Relaxed surfaces of IrAu7Mg8Sn8 (F-43m)

Miller indices refer to the conventional cell with roughly a = 12.8 Å. A slab's termination, or an adsorbate's site, needn't be the most stable one. Unless it was free, the lattice is the bulk crystal's, which may come from another functional.

A (110) slab (14 Au, 2 Ir, 16 Mg and 16 Sn atoms), relaxed in RPBE with the first 24 atoms held:
48
Lattice="9.2614 0 0 0 13.0976 0 0 0 21.3776" pbc="T T F"
Sn 2.28 4.63 5.608
Sn 6.982 4.63 5.608
Sn 2.166 11.512 5.803
Sn 7.096 11.512 5.803
Au 4.631 6.202 5.908
Mg 2.239 1.535 5.971
Mg 7.022 1.535 5.971
Au 0 6.29 5.96
Au 4.631 12.993 5.964
Ir 0 12.991 6.055
Mg 2.347 7.742 6.301
Mg 6.914 7.742 6.301
Sn 0 1.558 8.114
Sn 4.631 1.635 8.229
Au 2.308 3.274 8.233
Au 6.954 3.274 8.233
Mg 0 4.896 8.247
Sn 0 8.184 8.222
Au 2.323 9.823 8.218
Au 6.938 9.823 8.218
Mg 4.631 11.445 8.204
Mg 0 11.485 8.191
Mg 4.631 4.936 8.26
Sn 4.631 8.107 8.337
Mg 2.295 1.621 10.501
Mg 6.966 1.621 10.501
Sn 2.397 4.972 10.524
Sn 6.865 4.972 10.524
Mg 2.338 8.105 10.49
Mg 6.923 8.105 10.49
Sn 2.318 11.477 10.514
Sn 6.943 11.477 10.514
Au 0 0.057 10.594
Au 4.631 0.059 10.562
Ir 4.631 6.541 10.573
Au 0 6.582 10.575
Mg 4.631 4.594 12.532
Mg 0 4.623 12.552
Mg 0 11.305 12.709
Mg 4.631 11.301 12.656
Au 2.305 3.066 12.784
Au 6.956 3.066 12.784
Sn 4.631 8.041 12.765
Au 2.283 9.666 12.757
Au 6.978 9.666 12.757
Sn 0 1.443 13.14
Sn 4.631 1.455 13.11
Sn 0 8.041 13.104

A (110) slab (14 Au, 2 Ir, 16 Mg and 16 Sn atoms), relaxed in RPBE with the first 24 atoms held:
48
Lattice="9.2614 0 0 0 13.0976 0 0 0 21.3776" pbc="T T F"
Sn 0 1.438 5.768
Sn 4.631 1.459 5.79
Sn 0 8.03 5.788
Au 2.308 3.086 6.067
Au 6.953 3.086 6.067
Sn 4.631 8.023 6.091
Au 2.285 9.671 6.069
Au 6.976 9.671 6.069
Mg 0 11.322 6.138
Mg 4.631 11.299 6.183
Mg 0 4.628 6.318
Mg 4.631 4.63 6.299
Au 0 0.011 8.337
Au 4.631 0 8.337
Mg 2.294 1.653 8.337
Mg 6.968 1.653 8.337
Sn 2.427 4.99 8.337
Sn 6.835 4.99 8.337
Au 0 6.538 8.337
Ir 4.631 6.549 8.337
Mg 2.35 8.162 8.337
Mg 6.912 8.162 8.337
Sn 2.319 11.463 8.337
Sn 6.943 11.463 8.337
Mg 0 4.789 10.544
Sn 4.631 8.095 10.508
Mg 4.631 4.867 10.566
Sn 0 8.177 10.625
Mg 4.631 11.398 10.636
Sn 0 1.529 10.744
Sn 4.631 1.604 10.668
Au 2.322 3.301 10.666
Au 6.94 3.301 10.666
Au 2.335 9.815 10.736
Au 6.927 9.815 10.736
Mg 0 11.446 10.655
Mg 2.351 7.631 12.5
Mg 6.91 7.631 12.5
Au 0 6.219 12.841
Ir 0 12.975 12.802
Mg 2.235 1.52 12.884
Mg 7.027 1.52 12.884
Au 4.631 6.122 12.947
Au 4.631 12.953 12.903
Sn 2.166 11.511 13.075
Sn 7.095 11.511 13.075
Sn 2.267 4.585 13.298
Sn 6.994 4.585 13.298

A (110) slab with H added as an adsorbate (14 Au, 1 H, 2 Ir, 16 Mg and 16 Sn atoms), relaxed in RPBE with the first 24 atoms held:
49
Lattice="9.2614 0 0 0 13.0976 0 0 0 21.3776" pbc="T T F"
Sn 0 1.438 5.768
Sn 4.631 1.459 5.79
Sn 0 8.03 5.788
Au 2.308 3.086 6.067
Au 6.953 3.086 6.067
Sn 4.631 8.023 6.091
Au 2.285 9.671 6.069
Au 6.976 9.671 6.069
Mg 0 11.322 6.138
Mg 4.631 11.299 6.183
Mg 0 4.628 6.318
Mg 4.631 4.63 6.299
Au 0 0.011 8.337
Au 4.631 0 8.337
Mg 2.294 1.653 8.337
Mg 6.968 1.653 8.337
Sn 2.427 4.99 8.337
Sn 6.835 4.99 8.337
Au 0 6.538 8.337
Ir 4.631 6.549 8.337
Mg 2.35 8.162 8.337
Mg 6.912 8.162 8.337
Sn 2.319 11.463 8.337
Sn 6.943 11.463 8.337
Sn 4.631 8.105 10.504
Mg 0 4.827 10.578
Mg 4.631 4.881 10.576
Sn 0 8.181 10.629
Mg 4.631 11.393 10.644
Sn 0 1.544 10.718
Sn 4.631 1.611 10.672
Au 2.315 3.306 10.68
Au 6.946 3.306 10.68
Au 2.32 9.825 10.713
Au 6.942 9.825 10.713
Mg 0 11.479 10.675
Mg 2.33 7.745 12.576
Mg 6.931 7.745 12.576
Ir 0 0.054 12.921
Mg 2.235 1.582 12.949
Mg 7.027 1.582 12.949
Au 4.631 6.235 12.901
Au 0 6.254 12.88
Au 4.631 12.962 12.897
Sn 2.098 11.524 13.05
Sn 7.163 11.524 13.05
Sn 2.31 4.674 13.271
Sn 6.952 4.674 13.271
H 0 1.43 13.854

A (110) slab with H added as an adsorbate (14 Au, 1 H, 2 Ir, 16 Mg and 16 Sn atoms), relaxed in RPBE with the first 24 atoms held:
49
Lattice="9.2614 0 0 0 13.0976 0 0 0 21.3776" pbc="T T F"
Sn 2.28 4.63 5.608
Sn 6.982 4.63 5.608
Sn 2.166 11.512 5.803
Sn 7.096 11.512 5.803
Au 4.631 6.202 5.908
Mg 2.239 1.535 5.971
Mg 7.022 1.535 5.971
Au 0 6.29 5.96
Au 4.631 12.993 5.964
Ir 0 12.991 6.055
Mg 2.347 7.742 6.301
Mg 6.914 7.742 6.301
Sn 0 1.558 8.114
Sn 4.631 1.635 8.229
Au 2.308 3.274 8.233
Au 6.954 3.274 8.233
Mg 0 4.896 8.247
Sn 0 8.184 8.222
Au 2.323 9.823 8.218
Au 6.938 9.823 8.218
Mg 4.631 11.445 8.204
Mg 0 11.485 8.191
Mg 4.631 4.936 8.26
Sn 4.631 8.107 8.337
Mg 2.299 1.62 10.509
Mg 6.959 1.615 10.5
Sn 2.406 5.009 10.51
Sn 6.876 4.979 10.513
Mg 6.943 8.106 10.48
Sn 2.324 11.44 10.506
Sn 6.933 11.482 10.526
Au 0.015 0.049 10.603
Au 4.613 0.044 10.577
Ir 4.638 6.549 10.553
Au 0.02 6.593 10.554
Mg 2.337 8.203 10.621
Mg 4.637 4.627 12.525
Mg 0.02 4.665 12.553
Sn 4.65 8.064 12.711
Au 6.992 9.681 12.731
Au 2.313 3.086 12.78
Au 6.977 3.104 12.76
Mg 0.004 11.352 12.754
Mg 4.626 11.365 12.771
Au 2.283 9.805 12.982
Sn 4.658 1.517 13.078
Sn 9.259 1.494 13.114
Sn 0.089 8.096 13.054
H 3.056 11.016 13.99

A (110) slab with S added as an adsorbate (14 Au, 2 Ir, 16 Mg, 1 S and 16 Sn atoms), relaxed in RPBE with the first 24 atoms held:
49
Lattice="9.2614 0 0 0 13.0976 0 0 0 21.3776" pbc="T T F"
Sn 2.28 4.63 5.608
Sn 6.982 4.63 5.608
Sn 2.166 11.512 5.803
Sn 7.096 11.512 5.803
Au 4.631 6.202 5.908
Mg 2.239 1.535 5.971
Mg 7.022 1.535 5.971
Au 0 6.29 5.96
Au 4.631 12.993 5.964
Ir 0 12.991 6.055
Mg 2.347 7.742 6.301
Mg 6.914 7.742 6.301
Sn 0 1.558 8.114
Sn 4.631 1.635 8.229
Au 2.308 3.274 8.233
Au 6.954 3.274 8.233
Mg 0 4.896 8.247
Sn 0 8.184 8.222
Au 2.323 9.823 8.218
Au 6.938 9.823 8.218
Mg 4.631 11.445 8.204
Mg 0 11.485 8.191
Mg 4.631 4.936 8.26
Sn 4.631 8.107 8.337
Mg 2.327 1.596 10.499
Mg 6.935 1.596 10.499
Sn 2.402 4.972 10.523
Sn 6.859 4.972 10.523
Ir 4.631 6.548 10.547
Au 0 6.585 10.547
Mg 2.345 8.101 10.47
Mg 6.916 8.101 10.47
Sn 2.278 11.457 10.538
Sn 6.983 11.457 10.538
Au 0 0.029 10.564
Au 4.631 0.015 10.577
Mg 4.631 4.708 12.596
Mg 4.631 11.179 12.574
Mg 0 4.808 12.718
Au 2.282 9.59 12.741
Au 6.979 9.59 12.741
Au 2.329 3.157 12.755
Au 6.933 3.157 12.755
Sn 4.631 7.982 12.802
Mg 0 11.306 12.931
Sn 0 1.556 12.988
Sn 4.631 1.531 13.051
Sn 0 7.981 13.103
S 0 12.925 14.704

A (110) slab with S added as an adsorbate (14 Au, 2 Ir, 16 Mg, 1 S and 16 Sn atoms), relaxed in RPBE with the first 24 atoms held:
49
Lattice="9.2614 0 0 0 13.0976 0 0 0 21.3776" pbc="T T F"
Sn 0 1.438 5.768
Sn 4.631 1.459 5.79
Sn 0 8.03 5.788
Au 2.308 3.086 6.067
Au 6.953 3.086 6.067
Sn 4.631 8.023 6.091
Au 2.285 9.671 6.069
Au 6.976 9.671 6.069
Mg 0 11.322 6.138
Mg 4.631 11.299 6.183
Mg 0 4.628 6.318
Mg 4.631 4.63 6.299
Au 0 0.011 8.337
Au 4.631 0 8.337
Mg 2.294 1.653 8.337
Mg 6.968 1.653 8.337
Sn 2.427 4.99 8.337
Sn 6.835 4.99 8.337
Au 0 6.538 8.337
Ir 4.631 6.549 8.337
Mg 2.35 8.162 8.337
Mg 6.912 8.162 8.337
Sn 2.319 11.463 8.337
Sn 6.943 11.463 8.337
Sn 4.631 8.112 10.5
Mg 0 4.837 10.601
Mg 4.631 4.896 10.58
Sn 0 8.211 10.611
Mg 4.631 11.429 10.645
Sn 0 1.505 10.738
Sn 4.631 1.643 10.664
Au 2.303 3.299 10.698
Au 6.958 3.299 10.698
Au 2.326 9.843 10.691
Au 6.935 9.843 10.691
Mg 0 11.483 10.692
Mg 2.325 7.862 12.631
Mg 6.937 7.862 12.631
Au 4.631 6.34 12.883
Au 0 6.352 12.856
Au 4.631 13.094 12.907
Ir 0 0.011 12.968
Sn 2.143 11.555 12.995
Sn 7.118 11.555 12.995
Mg 2.178 1.741 13.123
Mg 7.084 1.741 13.123
Sn 2.306 4.776 13.244
Sn 6.956 4.776 13.244
S 0 1.727 14.524

A (110) slab with S added as an adsorbate (14 Au, 2 Ir, 16 Mg, 1 S and 16 Sn atoms), relaxed in RPBE with the first 24 atoms held:
49
Lattice="9.2614 0 0 0 13.0976 0 0 0 21.3776" pbc="T T F"
Sn 0 1.438 5.768
Sn 4.631 1.459 5.79
Sn 0 8.03 5.788
Au 2.308 3.086 6.067
Au 6.953 3.086 6.067
Sn 4.631 8.023 6.091
Au 2.285 9.671 6.069
Au 6.976 9.671 6.069
Mg 0 11.322 6.138
Mg 4.631 11.299 6.183
Mg 0 4.628 6.318
Mg 4.631 4.63 6.299
Au 0 0.011 8.337
Au 4.631 0 8.337
Mg 2.294 1.653 8.337
Mg 6.968 1.653 8.337
Sn 2.427 4.99 8.337
Sn 6.835 4.99 8.337
Au 0 6.538 8.337
Ir 4.631 6.549 8.337
Mg 2.35 8.162 8.337
Mg 6.912 8.162 8.337
Sn 2.319 11.463 8.337
Sn 6.943 11.463 8.337
Sn 4.643 8.077 10.526
Mg 9.256 4.818 10.58
Mg 4.663 4.877 10.58
Sn 9.216 8.183 10.634
Mg 4.619 11.377 10.562
Sn 0.059 1.529 10.748
Sn 4.617 1.629 10.655
Au 2.323 3.339 10.666
Au 6.975 3.256 10.708
Au 2.302 9.805 10.69
Au 6.933 9.85 10.697
Mg 9.211 11.479 10.745
Mg 2.322 7.764 12.586
Mg 6.914 7.837 12.728
Mg 6.902 1.418 12.843
Au 4.495 12.952 12.804
Mg 2.26 1.573 12.897
Au 4.625 6.249 12.912
Au 9.245 6.286 12.86
Ir 0.116 13.062 12.884
Sn 2.138 11.421 13.081
Sn 6.96 4.695 13.23
Sn 2.286 4.682 13.254
Sn 6.234 10.84 13.41
S 7.734 12.758 14.429
